Relaxed structures: Fd-3m Si(110) on Pbca ZnSb(100)

6 cells of Si(110) on 2 of ZnSb(100), with [1-10] along [010]; the film is strained by +0.1% and −0.6% in the plane and +0.3% along its normal. The learned potential PET-MAD placed the film on the substrate, for up to three pairs of terminations. DFT then relaxed up to 6 Å on each side of the interface, with the rest of the substrate held and the rest of the film rigid, and the same atoms of each slab alone.

The interface (H12Sb64Si144Zn64), relaxed in r2SCAN+rVV10:
284
Lattice="7.6915 0 0 0 16.1942 0 0 0 61.44" pbc="T T F"
Sb 7.013 0.849 6.796
Sb 4.516 4.879 6.788
Sb 7.013 8.946 6.796
Sb 4.516 12.976 6.788
Zn 0.891 2.4 8.114
Zn 2.954 6.443 8.108
Zn 0.891 10.497 8.114
Zn 2.954 14.54 8.108
Zn 6.511 5.238 8.444
Zn 6.511 13.335 8.444
Zn 5.024 1.188 8.455
Zn 5.024 9.285 8.455
Sb 0.543 7.261 8.745
Sb 0.543 15.358 8.745
Sb 3.299 3.208 8.751
Sb 3.299 11.305 8.751
Sb 7.036 3.211 10.182
Sb 4.499 7.255 10.183
Sb 7.036 11.309 10.182
Sb 4.499 15.353 10.183
Zn 0.803 1.007 10.844
Zn 3.041 5.053 10.846
Zn 0.803 9.104 10.844
Zn 3.041 13.15 10.846
Zn 4.645 3.007 11.3
Zn 6.894 7.056 11.296
Zn 4.645 11.104 11.3
Zn 6.894 15.153 11.296
Sb 3.206 0.886 11.956
Sb 0.639 4.934 11.956
Sb 3.206 8.983 11.956
Sb 0.639 13.031 11.956
Sb 7.052 0.886 13.291
Sb 4.485 4.934 13.291
Sb 7.052 8.983 13.291
Sb 4.485 13.031 13.291
Zn 0.808 3.025 13.931
Zn 3.038 7.073 13.931
Zn 0.808 11.122 13.931
Zn 3.038 15.17 13.931
Zn 4.654 1.024 14.413
Zn 6.884 5.072 14.413
Zn 4.654 9.121 14.413
Zn 6.884 13.169 14.413
Sb 3.206 3.163 15.053
Sb 0.639 7.211 15.053
Sb 3.206 11.26 15.053
Sb 0.639 15.309 15.053
Sb 7.052 3.163 16.387
Sb 4.485 7.211 16.387
Sb 7.052 11.26 16.387
Sb 4.485 15.309 16.387
Zn 0.808 1.024 17.028
Zn 3.038 5.072 17.028
Zn 0.808 9.121 17.028
Zn 3.038 13.169 17.028
Zn 4.654 3.025 17.51
Zn 6.884 7.073 17.51
Zn 4.654 11.122 17.51
Zn 6.884 15.17 17.51
Sb 3.206 0.886 18.15
Sb 0.639 4.934 18.15
Sb 3.206 8.983 18.15
Sb 0.639 13.031 18.15
Sb 7.052 0.886 19.485
Sb 4.485 4.934 19.485
Sb 7.052 8.983 19.485
Sb 4.485 13.031 19.485
Zn 0.808 3.025 20.125
Zn 3.038 7.073 20.125
Zn 0.808 11.122 20.125
Zn 3.038 15.17 20.125
Zn 4.654 1.024 20.607
Zn 6.884 5.072 20.607
Zn 4.654 9.121 20.607
Zn 6.884 13.169 20.607
Sb 3.206 3.163 21.247
Sb 0.639 7.211 21.247
Sb 3.206 11.26 21.247
Sb 0.639 15.309 21.247
Sb 7.052 3.163 22.582
Sb 4.485 7.211 22.582
Sb 7.052 11.26 22.582
Sb 4.485 15.309 22.582
Zn 0.808 1.024 23.222
Zn 3.038 5.072 23.222
Zn 0.808 9.121 23.222
Zn 3.038 13.169 23.222
Zn 4.654 3.025 23.704
Zn 6.884 7.073 23.704
Zn 4.654 11.122 23.704
Zn 6.884 15.17 23.704
Sb 3.206 0.886 24.344
Sb 0.639 4.934 24.344
Sb 3.206 8.983 24.344
Sb 0.639 13.031 24.344
Sb 4.417 13.159 25.574
Sb 7.153 0.842 25.722
Sb 4.49 4.96 25.703
Sb 7.123 8.957 25.685
Zn 0.883 3.02 26.324
Zn 3.022 7.079 26.289
Zn 0.757 11.178 26.363
Zn 2.909 15.248 26.441
Zn 4.735 9.435 26.627
Zn 4.753 1.052 26.687
Zn 6.916 5.045 26.701
Zn 6.803 13.311 26.728
Sb 3.289 3.067 27.388
Sb 3.203 11.393 27.375
Sb 0.646 7.124 27.466
Sb 0.539 15.33 27.709
Sb 7.102 3.183 28.624
Sb 6.671 11.398 28.686
Sb 4.501 15.405 28.694
Zn 3.511 4.995 29.077
Zn 0.463 9.244 29.082
Zn 3.913 12.933 29.52
Sb 4.718 7.215 29.724
Zn 0.568 1.29 30.029
Sb 1.084 12.648 30.098
Sb 1.169 4.857 30.177
Zn 7.38 7.031 30.17
Zn 6.592 15.62 30.18
Zn 5.891 4.847 30.312
Sb 2.565 10.214 30.3
Sb 2.938 0.439 30.683
Zn 5.097 11.048 30.889
Si 4.324 13.193 32.172
Si 0.001 2.139 32.28
Si 3.842 2.305 32.347
Si 5.83 3.577 32.272
Si 4.158 7.828 32.312
Si 0.111 7.997 32.285
Si 6.191 14.626 32.303
Si 1.84 3.595 32.385
Si 5.924 9.396 32.404
Si 2.447 14.649 32.431
Si 2.159 9.06 32.511
Si 0.444 13.354 32.472
Si 0.082 6.471 34.135
Si 5.924 4.979 34.191
Si 2.024 5.121 34.181
Si 4.039 6.365 34.161
Si 4.126 11.935 34.225
Si 0.222 0.988 34.289
Si 4.064 1.082 34.337
Si 2.243 10.524 34.315
Si 0.314 11.851 34.282
Si 5.982 15.887 34.278
Si 6.015 10.579 34.368
Si 2.203 15.904 34.38
Si 0.196 7.771 36.137
Si 4.063 7.755 36.127
Si 0.219 2.397 36.18
Si 4.059 2.453 36.219
Si 2.113 3.791 36.155
Si 5.996 3.76 36.192
Si 2.149 9.124 36.194
Si 5.98 9.142 36.209
Si 0.227 13.2 36.198
Si 4.064 13.209 36.196
Si 2.146 14.528 36.244
Si 5.982 14.542 36.195
Si 0.216 1.055 38.116
Si 4.062 1.055 38.116
Si 2.138 5.103 38.115
Si 5.984 5.103 38.115
Si 0.216 6.453 38.116
Si 4.062 6.453 38.116
Si 2.138 10.501 38.115
Si 5.984 10.501 38.115
Si 0.216 11.851 38.116
Si 4.062 11.851 38.116
Si 2.138 15.899 38.115
Si 5.984 15.899 38.115
Si 0.215 2.404 40.041
Si 4.061 2.404 40.041
Si 2.139 3.754 40.042
Si 5.985 3.754 40.042
Si 0.215 7.802 40.041
Si 4.061 7.802 40.041
Si 2.139 9.152 40.042
Si 5.985 9.152 40.042
Si 0.215 13.2 40.041
Si 4.061 13.2 40.041
Si 2.139 14.55 40.042
Si 5.985 14.55 40.042
Si 0.216 1.055 41.967
Si 4.062 1.055 41.967
Si 2.138 5.103 41.967
Si 5.984 5.103 41.967
Si 0.216 6.453 41.967
Si 4.062 6.453 41.967
Si 2.138 10.501 41.967
Si 5.984 10.501 41.967
Si 0.216 11.851 41.967
Si 4.062 11.851 41.967
Si 2.138 15.899 41.967
Si 5.984 15.899 41.967
Si 0.215 2.404 43.892
Si 4.061 2.404 43.892
Si 2.139 3.754 43.893
Si 5.985 3.754 43.893
Si 0.215 7.802 43.892
Si 4.061 7.802 43.892
Si 2.139 9.152 43.893
Si 5.985 9.152 43.893
Si 0.215 13.2 43.892
Si 4.061 13.2 43.892
Si 2.139 14.55 43.893
Si 5.985 14.55 43.893
Si 0.216 1.055 45.818
Si 4.062 1.055 45.818
Si 2.138 5.103 45.818
Si 5.984 5.103 45.818
Si 0.216 6.453 45.818
Si 4.062 6.453 45.818
Si 2.138 10.501 45.818
Si 5.984 10.501 45.818
Si 0.216 11.851 45.818
Si 4.062 11.851 45.818
Si 2.138 15.899 45.818
Si 5.984 15.899 45.818
Si 0.215 2.404 47.743
Si 4.061 2.404 47.743
Si 2.139 3.754 47.744
Si 5.985 3.754 47.744
Si 0.215 7.802 47.743
Si 4.061 7.802 47.743
Si 2.139 9.152 47.744
Si 5.985 9.152 47.744
Si 0.215 13.2 47.743
Si 4.061 13.2 47.743
Si 2.139 14.55 47.744
Si 5.985 14.55 47.744
Si 0.219 1.055 49.663
Si 4.064 1.055 49.663
Si 2.141 5.107 49.66
Si 5.987 5.107 49.66
Si 0.219 6.453 49.663
Si 4.064 6.453 49.663
Si 2.141 10.505 49.66
Si 5.987 10.505 49.66
Si 0.219 11.851 49.663
Si 4.064 11.851 49.663
Si 2.141 15.903 49.66
Si 5.987 15.903 49.66
Si 0.222 2.411 51.578
Si 4.068 2.411 51.578
Si 2.147 3.759 51.58
Si 5.992 3.759 51.58
Si 0.222 7.809 51.578
Si 4.068 7.809 51.578
Si 2.147 9.157 51.58
Si 5.992 9.157 51.58
Si 0.222 13.207 51.578
Si 4.068 13.207 51.578
Si 2.147 14.555 51.58
Si 5.992 14.555 51.58
Si 0.224 1.053 53.486
Si 4.069 1.053 53.486
Si 2.147 5.121 53.486
Si 5.992 5.121 53.486
Si 0.224 6.451 53.486
Si 4.069 6.451 53.486
Si 2.147 10.52 53.486
Si 5.992 10.52 53.486
Si 0.224 11.849 53.486
Si 4.069 11.849 53.486
Si 2.147 15.918 53.486
Si 5.992 15.918 53.486
H 0.223 1.93 54.696
H 4.069 1.93 54.696
H 2.151 4.244 54.695
H 5.997 4.244 54.695
H 0.223 7.329 54.696
H 4.069 7.329 54.696
H 2.151 9.642 54.695
H 5.997 9.642 54.695
H 0.223 12.726 54.696
H 4.069 12.726 54.696
H 2.151 15.04 54.695
H 5.997 15.04 54.695

The strained slab of Fd-3m Si(110) alone (H12Si144), relaxed in r2SCAN+rVV10:
156
Lattice="7.6915 0 0 0 16.1942 0 0 0 35.84" pbc="T T F"
Si 2.135 3.942 6.626
Si 5.981 3.941 6.626
Si 2.135 9.338 6.625
Si 5.981 9.338 6.625
Si 2.135 14.736 6.626
Si 5.981 14.736 6.626
Si 0.212 2.812 7.327
Si 4.058 2.812 7.327
Si 0.212 8.209 7.325
Si 4.058 8.209 7.325
Si 0.212 13.607 7.326
Si 4.058 13.607 7.326
Si 2.135 5.083 8.719
Si 5.981 5.083 8.719
Si 2.135 10.48 8.718
Si 5.981 10.48 8.718
Si 2.135 15.878 8.719
Si 5.981 15.878 8.719
Si 0.212 1.026 8.783
Si 4.058 1.026 8.783
Si 0.212 6.424 8.781
Si 4.058 6.424 8.781
Si 0.212 11.821 8.783
Si 4.058 11.821 8.783
Si 0.213 2.415 10.71
Si 4.058 2.415 10.71
Si 2.135 3.773 10.682
Si 5.981 3.773 10.682
Si 0.213 7.812 10.708
Si 4.058 7.812 10.708
Si 2.135 9.171 10.682
Si 5.981 9.171 10.682
Si 0.213 13.21 10.709
Si 4.058 13.21 10.709
Si 2.135 14.568 10.683
Si 5.981 14.568 10.682
Si 0.214 1.054 12.629
Si 4.059 1.054 12.629
Si 2.135 5.103 12.629
Si 5.981 5.103 12.629
Si 0.214 6.452 12.629
Si 4.059 6.452 12.629
Si 2.135 10.501 12.629
Si 5.981 10.501 12.629
Si 0.214 11.851 12.629
Si 4.059 11.851 12.629
Si 2.135 15.899 12.629
Si 5.981 15.899 12.629
Si 0.212 2.403 14.555
Si 4.058 2.403 14.555
Si 2.137 3.753 14.555
Si 5.982 3.753 14.555
Si 0.212 7.801 14.555
Si 4.058 7.801 14.555
Si 2.137 9.152 14.555
Si 5.982 9.152 14.555
Si 0.212 13.2 14.555
Si 4.058 13.2 14.555
Si 2.137 14.55 14.555
Si 5.982 14.55 14.555
Si 0.214 1.054 16.481
Si 4.059 1.054 16.481
Si 2.135 5.103 16.48
Si 5.981 5.103 16.48
Si 0.214 6.452 16.481
Si 4.059 6.452 16.481
Si 2.135 10.501 16.48
Si 5.981 10.501 16.48
Si 0.214 11.851 16.481
Si 4.059 11.851 16.481
Si 2.135 15.899 16.48
Si 5.981 15.899 16.48
Si 0.212 2.403 18.406
Si 4.058 2.403 18.406
Si 2.137 3.753 18.406
Si 5.982 3.753 18.406
Si 0.212 7.801 18.406
Si 4.058 7.801 18.406
Si 2.137 9.152 18.406
Si 5.982 9.152 18.406
Si 0.212 13.2 18.406
Si 4.058 13.2 18.406
Si 2.137 14.55 18.406
Si 5.982 14.55 18.406
Si 0.214 1.054 20.332
Si 4.059 1.054 20.332
Si 2.135 5.103 20.331
Si 5.981 5.103 20.331
Si 0.214 6.452 20.332
Si 4.059 6.452 20.332
Si 2.135 10.501 20.331
Si 5.981 10.501 20.331
Si 0.214 11.851 20.332
Si 4.059 11.851 20.332
Si 2.135 15.899 20.331
Si 5.981 15.899 20.331
Si 0.212 2.403 22.257
Si 4.058 2.403 22.257
Si 2.137 3.753 22.257
Si 5.982 3.753 22.257
Si 0.212 7.801 22.257
Si 4.058 7.801 22.257
Si 2.137 9.152 22.257
Si 5.982 9.152 22.257
Si 0.212 13.2 22.257
Si 4.058 13.2 22.257
Si 2.137 14.55 22.257
Si 5.982 14.55 22.257
Si 0.216 1.055 24.176
Si 4.062 1.055 24.176
Si 2.138 5.107 24.174
Si 5.984 5.107 24.174
Si 0.216 6.453 24.176
Si 4.062 6.453 24.176
Si 2.138 10.505 24.174
Si 5.984 10.505 24.174
Si 0.216 11.851 24.176
Si 4.062 11.851 24.176
Si 2.138 15.903 24.174
Si 5.984 15.903 24.174
Si 0.219 2.411 26.092
Si 4.065 2.411 26.092
Si 2.144 3.758 26.093
Si 5.989 3.758 26.093
Si 0.219 7.809 26.092
Si 4.065 7.809 26.092
Si 2.144 9.156 26.093
Si 5.989 9.156 26.093
Si 0.219 13.207 26.092
Si 4.065 13.207 26.092
Si 2.144 14.554 26.093
Si 5.989 14.554 26.093
Si 0.221 1.053 27.999
Si 4.066 1.053 27.999
Si 2.144 5.121 27.999
Si 5.989 5.121 27.999
Si 0.221 6.451 27.999
Si 4.066 6.451 27.999
Si 2.144 10.519 27.999
Si 5.989 10.519 27.999
Si 0.221 11.849 27.999
Si 4.066 11.849 27.999
Si 2.144 15.917 27.999
Si 5.989 15.917 27.999
H 0.22 1.93 29.209
H 4.066 1.93 29.209
H 2.148 4.243 29.209
H 5.994 4.243 29.209
H 0.22 7.328 29.209
H 4.066 7.328 29.209
H 2.148 9.641 29.209
H 5.994 9.641 29.209
H 0.22 12.726 29.209
H 4.066 12.726 29.209
H 2.148 15.039 29.209
H 5.994 15.039 29.209
